Relaxed structures: amorphous Sb46Te29S25

A learned potential made each cell by melting and quenching, and DFT then relaxed it at 0 K.

A cell of the glass, with its volume free (25 S, 46 Sb and 29 Te atoms), relaxed in r2SCAN+rVV10:
100
Lattice="14.7392 0 0 0 14.7392 0 0 0 14.7392" pbc="T T T"
Sb 8.574 1.054 0.09
S 13.083 10.777 0.372
Te 7.461 9.388 0.56
Sb 10.709 9.968 0.551
Sb 12.169 2.953 1.046
S 7.843 4.118 1.157
Sb 0.666 6.54 1.236
Sb 5.508 0.491 1.547
S 4.062 3.738 1.482
Sb 14.609 13.683 1.486
S 2.758 12.603 1.595
Sb 5.794 5.47 1.671
S 3.016 7.143 1.805
Sb 6.661 12.548 1.994
S 1.101 0.959 2.207
S 14.065 8.026 2.708
Te 10.416 1.543 2.79
Te 10.827 5.967 2.839
S 0.53 4.636 2.864
Sb 4.487 10.492 3.103
Sb 3.106 14.562 3.247
Te 9.279 12.351 3.294
Sb 8.518 7.843 3.435
Sb 8.591 3.64 3.487
Sb 2.933 4.672 3.517
Sb 10.622 9.805 3.488
S 6.854 1.758 3.894
Te 13.071 13.355 3.868
S 5.929 5.264 4.152
S 6.455 9.513 4.368
S 3.076 2.445 4.634
Te 2.669 8.496 4.617
Sb 14.442 6.905 4.829
S 4.137 12.093 4.944
Sb 14.306 0.881 5.052
Te 12.134 5.126 5.095
Sb 1.638 11.851 5.264
Sb 6.928 13.501 5.384
Sb 5.399 2.963 5.563
Sb 5.552 7.645 5.808
S 13.268 8.888 5.892
Sb 9.09 0.464 6.214
Te 8.425 7.324 6.246
S 0.254 3.514 6.683
S 12.532 0.975 6.821
Te 1.245 14.125 6.825
Te 5.054 0.289 7.015
Sb 2.152 9.638 7.143
Sb 7.851 11.353 7.148
Te 10.379 12.825 7.089
S 4.108 5.179 7.206
Sb 11.73 7.632 7.343
Te 7.861 3.801 7.753
Sb 1.364 5.533 7.765
Te 4.943 9.75 7.837
Sb 12.876 3.147 7.905
Sb 7.68 1.074 8.671
S 11.281 9.738 8.764
Sb 4.433 12.749 8.886
Sb 5.592 4.914 9.124
Te 13.665 6.564 9.199
Sb 13.655 10.302 9.192
S 1.839 11.797 9.54
Te 13.32 13.11 9.476
Te 7.214 12.406 9.694
Te 10.43 1.319 9.889
Sb 4.252 2.434 9.948
Sb 10.538 13.292 9.971
Te 2.487 7.481 10.061
Sb 1.842 4.083 10.249
Te 10.774 5.27 10.313
Te 14.223 2.377 10.431
Sb 5.187 8.075 10.537
S 4.057 14.065 10.9
Sb 1.569 13.786 11.072
S 8.35 8.12 11.498
Sb 10.874 8.327 11.513
S 13.726 9.613 11.643
Sb 1.815 10.158 11.795
Te 8.773 4.295 12.031
Te 4.718 10.428 12.122
Sb 13.219 4.433 12.277
S 10.51 10.725 12.326
Te 6.885 0.499 12.484
Sb 1.25 5.711 12.571
Sb 4.962 2.535 12.793
Sb 12.786 11.642 12.809
S 1.291 12.31 13.033
Te 5.056 6.439 13.077
Sb 10.676 2.437 13.275
Sb 8.122 6.942 13.612
Te 2.712 0.976 13.69
S 1.577 8.89 14.027
Sb 7.325 11.91 13.953
Te 0.478 3.431 14.095
Te 9.823 13.335 14.095
Te 11.217 7.287 14.261
Sb 4.193 13.359 14.416
Te 12.891 0.511 14.495
Sb 3.939 8.711 14.573

A cell of the glass, with its volume free (25 S, 46 Sb and 29 Te atoms), relaxed in r2SCAN+rVV10:
100
Lattice="14.7378 0 0 0 14.7378 0 0 0 14.7378" pbc="T T T"
Te 5.46 12.249 0.132
Sb 6.463 0.932 0.337
Te 6.328 7.546 0.482
Sb 10.809 6.67 0.67
S 9.018 12.799 0.691
Sb 8.587 9.229 0.753
S 2.228 13.909 0.901
Sb 8.644 2.63 1.137
Sb 0.154 5.157 1.091
S 0.974 2.853 1.488
S 2.766 9.844 1.541
Te 12.675 8.328 2.007
Sb 7.312 11.525 2.094
Sb 10.942 13.492 2.127
Sb 13.541 1.929 2.155
S 10.8 4.696 2.213
Te 2.938 6.195 2.218
Sb 0.864 12.322 2.166
S 7.117 3.911 2.738
Te 3.844 2.145 3.207
Sb 5.615 7 3.174
Sb 4.65 9.758 3.394
Te 9.714 1.008 3.457
Sb 13.242 5.46 3.547
Sb 1.24 8.136 3.559
S 10.188 11.68 3.649
Te 14.181 14.329 3.693
Sb 7.251 14.405 3.92
Te 8.631 7.601 4.038
Te 3.75 12.938 3.957
Sb 9.055 4.77 4.124
S 13.359 3.034 4.322
Sb 2.057 4.278 4.476
Sb 11.459 8.996 4.897
Sb 6.03 2.185 4.999
S 0.419 6.422 5.142
S 2.991 9.006 5.082
Sb 2.196 0.453 5.252
Te 13.919 10.443 5.354
Sb 8.916 12.511 5.734
Sb 11.294 6.23 5.94
S 3.858 5.041 6.006
Te 6.317 9.958 6.062
Te 11.292 13.933 6.371
S 7.204 5.369 6.465
Sb 4.83 12.431 6.495
Te 9.365 2.336 6.94
Te 0.817 2.858 6.895
S 0.802 13.513 6.908
Te 4.453 0.97 7.113
Sb 8.861 7.142 7.244
Te 10.437 9.962 7.654
Sb 12.851 11.515 7.739
Sb 4.97 8.159 7.935
Sb 2.532 11.24 7.875
Te 13.049 5.485 7.95
Sb 3.146 3.886 8.078
Sb 7.242 3.633 8.248
S 7.658 13.42 8.233
Sb 10.094 0.353 8.805
Sb 1.226 14.526 9.06
Te 1.848 6.321 9.224
Te 14.323 9.298 9.252
S 4.071 9.91 9.336
S 6.964 8.409 9.387
Te 12.47 1.815 9.612
S 3.024 12.929 9.645
Te 9.264 5.352 9.695
Sb 8.005 11.539 9.789
Sb 12.247 7.391 9.872
Sb 5.694 14.461 9.967
S 14.454 13.094 10.435
S 5.434 5.207 10.556
S 10.207 12.329 10.768
Te 7.908 1.533 10.865
Sb 7.225 6.754 11.214
Sb 1.919 2.391 11.353
Sb 3.555 6.656 11.446
S 6.347 12.557 11.375
Sb 14.146 5.794 11.492
Sb 12.812 14.586 11.577
Sb 10.237 3.37 12.123
Sb 14.131 10.164 12.067
Te 3.834 0.559 12.388
S 11.852 9.163 12.43
S 2.425 11.179 12.762
Sb 5.836 2.875 13.025
Sb 10.535 11.201 12.961
Te 14.524 1.609 13.07
Te 0.636 7.793 13.055
S 8.426 9.91 13.078
Sb 2.352 4.64 13.181
Sb 8.317 14.398 13.173
Sb 1.367 13.36 13.39
Te 8.239 4.705 13.658
Te 12.499 4.801 13.832
Te 10.712 1.113 13.934
Sb 4.024 9.902 14.162
S 4.267 4.057 14.575
Te 13.71 12.223 14.687

A cell of the glass, with its volume free (25 S, 46 Sb and 29 Te atoms), relaxed in r2SCAN+rVV10:
100
Lattice="14.696 0 0 0 14.696 0 0 0 14.696" pbc="T T T"
Sb 11.939 2.118 0.305
S 10.583 7.628 0.299
Sb 1.014 4.363 0.456
Sb 3.239 7.929 0.475
Sb 3.005 0.741 0.627
S 7.205 6.97 0.561
S 12.787 10.577 0.981
Sb 7.245 0.951 1.148
Te 14.163 0.504 1.199
Te 8.27 10.685 1.25
S 3.111 10.197 1.508
Te 0.773 6.999 1.619
Te 12.498 4.169 2.212
Te 9.529 14.52 2.229
Te 5.039 13.988 2.447
Sb 8.848 4.609 2.503
Sb 4.814 6.559 2.586
Te 2.687 3.336 2.695
Te 6.457 3.117 2.798
Sb 13.234 9.336 3.067
Sb 12.376 13.19 3.441
S 5.745 8.617 3.524
Sb 0.203 1.953 3.603
Sb 4.045 10.328 3.753
Sb 10.527 2.637 3.935
S 1.504 14.496 3.895
Te 14.661 11.566 4.009
Te 10.611 9.87 4.109
Sb 2.493 6.13 4.244
S 2.18 8.829 4.705
Sb 3.751 0.481 4.79
Te 8.153 6.323 4.834
Te 7.468 11.907 4.858
Te 12.694 0.499 5.413
Sb 10.89 6.683 5.357
Sb 10.855 12.23 5.74
S 8.378 1.481 5.759
Sb 6.741 3.339 6.212
Sb 8.41 9.272 6.316
Te 11.158 4.022 6.386
Te 14.522 5.906 6.463
Te 3.518 12.935 6.465
Te 1.4 2.11 6.723
Te 4.082 5.758 6.699
Sb 13.641 9.416 6.806
Sb 0.219 14.152 6.937
Te 5.475 9.455 7.138
Sb 1.875 9.57 7.071
S 5.457 1.502 7.279
S 12.797 11.712 7.323
S 10.384 7.804 7.436
Sb 6.291 12.277 7.405
Sb 9.508 1.586 8.038
Sb 14.046 3.59 8.109
Sb 1.909 6.864 8.184
Sb 8.277 4.181 8.587
Te 9.047 11.007 8.577
Sb 4.009 2.649 8.864
Sb 6.357 7.757 9.212
S 13.8 8.818 9.187
Te 13.663 0.478 9.309
S 8.105 14.692 9.35
Sb 12.56 6.626 9.452
Sb 11.742 13.145 9.824
S 1.129 12.103 10.012
S 0.895 3.958 10.09
Te 3.973 0.225 10.345
S 5.683 11.528 10.326
Te 6.311 3.485 10.463
Te 11.142 3.635 10.605
Sb 7.527 9.962 10.734
Te 4.077 7.644 10.816
Sb 0.263 6.112 11.109
Sb 13.729 11.303 11.14
S 11.212 7.627 11.278
Sb 1.35 14.236 11.331
Sb 3.793 10.438 11.648
Sb 8.361 0.845 11.661
S 8.265 6.265 11.937
Te 11.113 14.675 12.222
Sb 13.237 2.765 12.372
Sb 3.359 3.039 12.45
Sb 8.083 12.743 12.538
Sb 10.592 5.6 12.649
S 10.827 10.577 12.728
S 13.703 5.143 13.066
Te 1.082 9.362 13.064
S 13.911 12.894 13.065
S 1.414 1.935 13.42
S 5.424 9.791 13.448
Te 3.112 13.095 13.451
Sb 6.84 5.139 13.602
S 2.872 5.168 13.755
Sb 12.352 8.939 13.765
Sb 8.556 8.601 13.933
S 4.826 1.88 14.069
Te 8.896 3.231 14.294
Sb 10.249 12.498 14.41
Sb 6.088 11.932 14.531
Sb 0.731 11.665 14.641

A cell of the glass, with its volume free (25 S, 46 Sb and 29 Te atoms), relaxed in r2SCAN+rVV10:
100
Lattice="14.6658 0 0 0 14.6658 0 0 0 14.6658" pbc="T T T"
Sb 10.236 1.591 0.141
Sb 5.187 1.759 0.053
S 3.023 0.37 0.166
S 8.564 7.569 0.291
Te 12.389 12.115 0.281
Te 2.053 10.875 0.471
Sb 12.849 2.803 0.653
Sb 8.094 3.413 0.767
Te 8.508 12.242 0.798
Sb 5.871 13.194 0.809
Te 2.853 6.978 1.522
Sb 14.22 7.26 1.767
Sb 4.535 4.711 2.026
S 6.133 0.679 2.055
Te 14.391 14.474 2.072
Sb 2.125 1.319 2.267
Te 11.492 8.156 2.309
Sb 12.08 10.898 3.068
Te 12.372 3.86 3.245
Sb 9.68 0.74 3.31
Te 6.423 6.279 3.336
Sb 1.411 12.193 3.402
S 8.408 9.474 3.496
Sb 5.013 9.824 3.495
Sb 8.77 3.458 3.594
S 14.362 10.301 3.588
Sb 8.374 11.906 3.641
S 5.898 12.165 3.785
S 3.38 14.504 3.843
Sb 1.048 4.284 3.891
S 3.573 4.135 4.248
Sb 12.138 1.386 4.697
S 2.97 10.486 4.709
S 0.603 2.169 5.148
Sb 6.447 2.459 5.059
Sb 1.81 7.862 5.426
S 0.387 13.322 5.489
Te 8.064 0.2 5.606
S 9.942 6.205 5.64
Sb 4.509 6.544 5.568
S 5.688 8.835 5.707
Sb 12.192 7.289 5.815
Sb 2.118 0.285 5.933
S 0.657 5.625 5.885
Sb 8.548 9.03 6.008
Te 11.322 9.989 6.088
S 11.188 2.767 6.535
S 7.915 11.365 6.746
Sb 5.331 11.302 7.147
Sb 6.685 4.479 7.189
Te 14.438 10.68 7.352
Te 5.371 14.088 7.749
Te 2.937 3.837 7.755
Te 11.255 13.578 7.773
Sb 9.777 1.321 7.954
Sb 9.472 5.509 7.976
Te 2.782 8.004 8.113
Sb 0.018 3.219 8.205
Te 2.151 11.922 8.221
Te 12.678 6.598 8.515
S 8.693 7.716 8.812
Te 0.534 0.572 8.952
S 6.584 2.805 9.068
Sb 9.279 12.218 9.33
Sb 4.259 2.018 9.623
Sb 13.859 9.24 9.712
Te 5.602 10.135 9.745
S 11.56 10.146 9.835
Sb 7.244 14.234 9.832
Sb 2.848 5.682 10.011
Te 5.655 6.336 10.175
Te 11.457 2.335 10.293
Sb 10.5 8.041 10.617
Sb 12.866 14.455 10.668
Te 14.597 4.308 10.827
Sb 2.491 10.846 10.823
Te 14.461 11.664 11.511
S 3.701 3.479 11.565
Sb 6.154 12.208 11.627
Te 3.552 13.276 11.725
Sb 6.33 4.187 11.949
Te 9.295 5.033 11.879
Te 10.142 13.353 11.938
Sb 9.341 1.458 12.009
S 8.949 9.583 12.028
Sb 1.023 2.066 12.228
Te 0.977 7.685 12.419
Sb 7.221 7.672 12.767
S 13.567 0.883 12.904
S 12.04 8.052 13.201
S 6.369 0.014 13.438
Sb 3.554 6.897 13.411
Te 5.056 9.362 13.614
S 5.979 5.562 14.003
Sb 13.674 5.422 14.183
Sb 14.277 9.33 14.286
Sb 10.347 9.397 14.295
Sb 0.402 13.043 14.26
Te 1.43 3.897 14.429
Sb 9.933 5.435 14.58

A cell of the glass, with its volume free (25 S, 46 Sb and 29 Te atoms), relaxed in r2SCAN+rVV10:
100
Lattice="14.6942 0 0 0 14.6942 0 0 0 14.6942" pbc="T T T"
Sb 5.015 4.61 0.193
S 11.071 5.93 0.151
Sb 13.902 8.982 0.184
S 3.345 0.624 0.372
Sb 2.249 5.4 0.393
S 7.751 7.55 0.366
Sb 8.764 5.327 0.671
Sb 8.097 11.531 0.666
Sb 2.373 13.045 0.719
Sb 0.571 1.84 0.981
Te 4.251 9.068 1.061
S 8.1 2.125 1.296
S 6.41 13.149 1.327
S 0.434 10.763 1.486
Sb 12.925 3.433 1.557
Te 11.416 9.608 1.556
Sb 5.848 6.897 1.954
Sb 13.185 12.129 2.139
Sb 4.611 2.492 2.191
Te 14.396 6.824 2.45
Te 10.209 13.835 2.555
Sb 7.59 0.145 2.713
Sb 1.997 3.644 2.719
Te 0.612 14.27 2.728
S 10.365 4.94 3.576
S 3.499 6.513 3.71
S 3.989 12.688 3.713
Sb 12.125 7.977 3.845
Sb 11.462 2.681 3.969
Te 6.243 4.12 4.03
Sb 5.665 10.863 4.016
Sb 9.76 11.351 3.981
Sb 1.707 8.112 4.158
Te 8.402 8.253 4.487
Te 13.577 9.934 5.2
S 13.279 3.554 5.421
Te 12.416 14.523 5.431
Te 7.525 12.355 5.646
S 3.815 1.197 5.671
Sb 0.036 1.567 5.677
Sb 9.148 5.471 5.654
Sb 4.714 5.56 5.948
Sb 3.674 13.524 5.968
Sb 6.438 1.754 6.106
Te 0.938 12.976 6.233
Te 4.51 9.737 6.331
Sb 2.077 4.321 6.362
Te 0.564 6.722 6.357
Sb 11.437 11.627 6.498
S 11.265 6.141 6.676
Te 9.472 2.595 6.788
Sb 7.756 9.329 7.01
S 5.697 3.606 7.543
S 10.338 9.61 7.768
Sb 1.279 9.616 8.034
Sb 5.386 12.362 8
Sb 11.774 0.596 8.17
S 0.013 1.626 8.177
Te 9.623 13.396 8.252
Te 7.554 6.843 8.51
Te 6.549 0.311 8.746
Sb 1.024 14.127 8.839
S 2.766 7.865 8.974
Sb 10.767 6.142 9.091
Sb 4.106 1.807 9.245
Te 2.049 4.195 9.255
Sb 9.147 3.64 9.438
Te 13.218 4.736 9.49
Te 13.618 8.859 9.613
Te 13.17 13.164 9.615
S 2.191 11.226 9.718
Sb 4.565 5.444 9.795
Sb 10.13 10.777 10.032
Te 7.216 10.667 10.051
S 10.627 2.001 10.648
Sb 3.79 9.148 10.814
S 5.296 3.288 10.89
Sb 0.256 6.61 11.018
Sb 7.697 8.029 11.173
S 3.24 0.461 11.271
Sb 0.096 10.924 11.447
S 10.009 8.626 11.481
S 4.396 6.749 11.834
Sb 6.452 13.599 11.789
Sb 12.65 2.889 11.918
Sb 11.331 5.482 12.423
Te 8.28 4.285 12.766
Te 1.7 8.969 12.832
Te 1.319 3.828 12.9
Sb 3.885 2.115 12.966
S 13.478 6.678 12.977
Te 4.376 12.009 12.97
Te 8.984 12.804 12.984
S 12.696 10.589 13.096
S 6.289 0.865 13.241
Te 0.594 13.62 13.22
Sb 8.785 1.563 13.659
Sb 6.115 9.956 13.853
Sb 12.639 12.938 14.014
Te 11.748 1.53 14.507

A cell of the glass, with its volume free (25 S, 46 Sb and 29 Te atoms), relaxed in r2SCAN+rVV10:
100
Lattice="14.6635 0 0 0 14.6635 0 0 0 14.6635" pbc="T T T"
Sb 8.076 2.424 0.204
Sb 12.408 7.559 0.448
Sb 6.022 10.204 0.446
S 6.378 7.419 0.529
Te 2.941 1.685 0.649
S 1.117 13.124 0.594
Te 5.927 13.248 0.596
Sb 14.408 4.586 1.243
Sb 3.183 6.975 1.225
S 13.734 1.309 1.326
Sb 8.736 7.743 1.379
S 8.421 10.225 1.38
S 0.766 6.843 1.535
Sb 1.653 10.921 1.601
Te 9.585 4.382 1.67
Te 9.053 14.252 2.176
S 3.853 4.916 2.457
Sb 10.745 11.399 2.566
Sb 0.508 14.424 2.659
Te 11.678 8.678 2.972
S 3.333 12.032 3.017
Sb 11.027 1.6 3.209
Te 5.597 1.672 3.288
Sb 1.912 3.526 3.252
Sb 5.103 10.257 3.305
Te 13.522 12.253 3.62
S 6.768 12.032 3.76
Sb 7.882 4.407 3.968
S 2.341 8.493 4.034
Te 12.357 4.135 4.319
Te 7.163 7.459 4.258
Sb 7.651 0.208 4.598
Sb 0.352 7.304 4.794
Sb 8.659 10.747 4.822
S 9.24 2.154 4.919
Sb 3.462 1.475 5.017
Sb 10.147 5.802 5.139
Sb 4.537 6.451 5.283
Sb 12.031 14.371 5.33
S 14.295 0.801 5.436
Te 1.75 4.958 5.883
Te 4.607 13.086 6.214
S 5.908 4.62 6.268
Sb 2.489 9.888 6.284
Sb 13.631 2.919 6.688
Te 10.554 8.797 6.723
S 0.398 8.691 6.891
Te 9.082 12.807 6.858
Te 6.342 10.031 7.016
Sb 4.427 2.903 7.356
S 9.638 4.939 7.386
Sb 7.929 7.783 7.578
Sb 2.13 13.342 7.62
Te 11.315 1.399 7.68
Sb 4.297 8.096 7.718
Te 13.052 12.027 7.679
Te 6.959 1.621 7.782
S 13.171 5.706 7.873
Sb 5.912 13.808 8.641
Sb 10.505 11.067 8.673
S 2.516 11.228 8.815
Sb 11.024 6.409 8.884
Te 0.772 2.489 9.249
Sb 1.954 6.355 9.302
Te 3.428 0.33 9.503
Sb 12.981 14.412 9.455
Sb 0.084 10.305 9.573
Te 6.133 5.228 9.929
S 8.52 8.458 9.949
Sb 14.156 4.852 10.04
Te 10.742 3.84 10.348
S 12.56 8.923 10.313
Sb 3.479 4.207 10.537
Sb 6.832 10.197 10.451
Te 10.577 13.56 10.653
Sb 7.601 3.059 11.101
Te 1.791 8.335 11.396
Te 14.62 12.319 11.628
S 5.196 8.819 11.68
S 5.167 12.43 11.657
S 12.886 1.814 12.102
Sb 13.728 7.731 12.062
Sb 11.894 11.458 12.338
Te 5.4 1.723 12.418
Sb 6.505 6.912 12.573
Te 8.585 10.891 12.622
Sb 7.203 13.399 12.673
Sb 1.675 1.93 12.805
Sb 11.295 3.43 13.096
S 8.04 4.328 13.209
Sb 3.807 5.738 13.171
Te 0.736 4.518 13.274
Te 10.126 7.626 13.47
S 9.916 1.45 13.559
Sb 3.596 12.949 13.565
Sb 13.934 0.207 13.689
S 13.65 9.413 13.901
S 3.173 10.565 14.256
Sb 5.013 3.523 14.63
Te 11.735 12.995 14.63
